Relaxed structures: Mg2C

In Mg2C, every Mg atom was replaced by Ca, Cu or Sn. Each began in the structure of Mg2C, and the atoms and the lattice relaxed within its symmetry.

Mg2C (Fm-3m), relaxed in PBEsol+SOC (VASP):
{"group": "Fm-3m", "cell": {"a": 5.424}, "sites": [["C", "4a", 0, 0, 0], ["Mg", "8c", 0.25, 0.25, 0.25]]}

Mg2C (Fm-3m), relaxed in MS2 (GPAW):
{"group": "Fm-3m", "cell": {"a": 5.411}, "sites": [["C", "4a", 0, 0, 0], ["Mg", "8c", 0.25, 0.25, 0.25]]}

Mg2C (Fm-3m), relaxed in revM06 (VASP):
{"group": "Fm-3m", "cell": {"a": 5.378}, "sites": [["C", "4a", 0, 0, 0], ["Mg", "8c", 0.25, 0.25, 0.25]]}

Ca2C (Fm-3m), unstable to distortion according to a learned potential, relaxed in PBEsol+SOC (VASP):
{"group": "Fm-3m", "cell": {"a": 6.209}, "sites": [["C", "4a", 0, 0, 0], ["Ca", "8c", 0.25, 0.25, 0.25]]}

Ca2C (Fm-3m), unstable to distortion according to a learned potential, relaxed in MS2 (GPAW):
{"group": "Fm-3m", "cell": {"a": 6.272}, "sites": [["C", "4a", 0, 0, 0], ["Ca", "8c", 0.25, 0.25, 0.25]]}

Ca2C (Fm-3m), unstable to distortion according to a learned potential, relaxed in revM06 (VASP):
{"group": "Fm-3m", "cell": {"a": 6.298}, "sites": [["C", "4a", 0, 0, 0], ["Ca", "8c", 0.25, 0.25, 0.25]]}

Ca2C (Fm-3m), unstable to distortion according to a learned potential, relaxed in LDA (CP2K):
{"group": "Fm-3m", "cell": {"a": 6.148}, "sites": [["C", "4a", 0, 0, 0], ["Ca", "8c", 0.25, 0.25, 0.25]]}

Cu2C (Fm-3m), relaxed in PBEsol (Quantum ESPRESSO):
{"group": "Fm-3m", "cell": {"a": 4.911}, "sites": [["C", "4a", 0, 0, 0], ["Cu", "8c", 0.25, 0.25, 0.25]]}

Cu2C (Fm-3m), relaxed in PBEsol+SOC (VASP):
{"group": "Fm-3m", "cell": {"a": 4.91}, "sites": [["C", "4a", 0, 0, 0], ["Cu", "8c", 0.25, 0.25, 0.25]]}

Cu2C (Fm-3m), relaxed in MS2 (GPAW):
{"group": "Fm-3m", "cell": {"a": 4.931}, "sites": [["C", "4a", 0, 0, 0], ["Cu", "8c", 0.25, 0.25, 0.25]]}

Cu2C (Fm-3m), relaxed in HSE06 (our DFT code):
{"group": "Fm-3m", "cell": {"a": 4.956}, "sites": [["C", "4a", 0, 0, 0], ["Cu", "8c", 0.25, 0.25, 0.25]]}

Cu2C (Fm-3m), relaxed in LDA (CP2K):
{"group": "Fm-3m", "cell": {"a": 4.884}, "sites": [["C", "4a", 0, 0, 0], ["Cu", "8c", 0.25, 0.25, 0.25]]}

Sn2C (Fm-3m), unstable to distortion according to a learned potential, relaxed in PBEsol+SOC (VASP):
{"group": "Fm-3m", "cell": {"a": 6.255}, "sites": [["C", "4a", 0, 0, 0], ["Sn", "8c", 0.25, 0.25, 0.25]]}

Sn2C (Fm-3m), unstable to distortion according to a learned potential, relaxed in MS2 (GPAW):
{"group": "Fm-3m", "cell": {"a": 6.251}, "sites": [["C", "4a", 0, 0, 0], ["Sn", "8c", 0.25, 0.25, 0.25]]}

Sn2C (Fm-3m), unstable to distortion according to a learned potential, relaxed in LDA (CP2K):
{"group": "Fm-3m", "cell": {"a": 6.206}, "sites": [["C", "4a", 0, 0, 0], ["Sn", "8c", 0.25, 0.25, 0.25]]}
